Cs4Sr2Cl4IBr3 (Amm2)

This crystal was built from Cs2PbCl2Br2 (I4/mmm; itself a constructed crystal) by replacing 25% of the Br by I in an ordered pattern, then replacing Pb by Sr.

VASP relaxed the cell in r2SCAN, with PBE PAW potentials (Cl, Br, Sr_sv, I, Cs_sv), a 500 eV cutoff, Gaussian smearing of 0.02 eV. That geometry also served for the hybrid HSE06 (VASP). A copy was also relaxed with PBEsol (GPAW).

Computing times, on virtual CPUs of a shared Intel Xeon server
Method | k-points | One run
r2SCAN (VASP) | 3×3×3 | not given
PBEsol (GPAW) | 3×3×3 | 5.4 min on 2 CPUs
rSCAN (VASP) | 3×3×3 | not given
MGGAC (VASP) | 3×3×3 | not given
DD-RSH-CAM (VASP) | 2×2×2 | not given
HSE06 (VASP) | 2×2×2 | not given
One run is the wall time to compute the 14-atom cell from scratch, at fixed geometry with those k-points, plus any analysis of its bands, orbitals and charges, which differs between methods. One run of DD-RSH-CAM (VASP) leaves out the run for its permittivity. Semilocal runs correct the energies, forces and stresses of HSE06 (VASP) for a coarse k-mesh, and a single run's time leaves them out.

Spin-orbit coupling is left out of the properties listed below, though the crystal holds I. The formation energy's elemental references include the Br2 molecule and the I2 molecule. Optical values are for the mean permittivity over polarisations, from direct transitions, broadened by 0.1 eV or more, and lack excitons, local fields and phonons. They have a k-mesh of their own (4×4×4), which can leave them a few per cent off. For HSE06 they come from the transitions of r2SCAN, all moved by the difference between the direct gaps, which can jump by a few tenths of an eV where that gap changes its k-point or its bands. The onset of absorption is not the band gap. In tests on known crystals, it was typically 23% too low in PBEsol and 8% too low in r2SCAN, but 9% too high with the hybrid HSE06. The HSE06 k-mesh is coarse, which can put its gap about 0.05 eV off.

Method | Band gap (eV) | Formation energy (eV/atom) | Volume per atom (Å³) | Onset of strong absorption (10 per μm), in eV
r2SCAN | 4.85 | −2.396 | 42.39 | 5.85
HSE06 | 5.28 | n/a | n/a | 6.26
PBEsol | 4.21 | −2.161 | 40.76 | 5.26

In r2SCAN the gap is direct; the valence edge is mainly I p; the conduction edge is mainly Cs s, Br s and Cl s. The hybrid DD-RSH-CAM in the program VASP disagrees on the band gap, giving 7.01 eV.

At 0 K, PBEsol finds it unstable, with imaginary vibration at the zone centre (down to 26i cm⁻¹).

The crystal is orthorhombic (Amm2). Its primitive cell in fractional coordinates:
a, b, c = 7.987, 7.988, 10.124 Å; α, β, γ = 113.23°, 90°, 90°
Cl 0.7499 0.2485 0.9983
Cl 0.2501 0.7498 0.9983
Cl 0.2501 0.2485 0.9983
Cl 0.7499 0.7498 0.9983
I 0 0.1703 0.3407
Br 0.5 0.6627 0.3253
Br 0.5 0.3366 0.6732
Br 0 0.8333 0.6666
Cs 0 0.3703 0.7406
Cs 0.5 0.858 0.716
Cs 0.5 0.1398 0.2797
Cs 0 0.6386 0.2771
Sr 0 0.9944 0.9887
Sr 0.5 0.4996 0.9991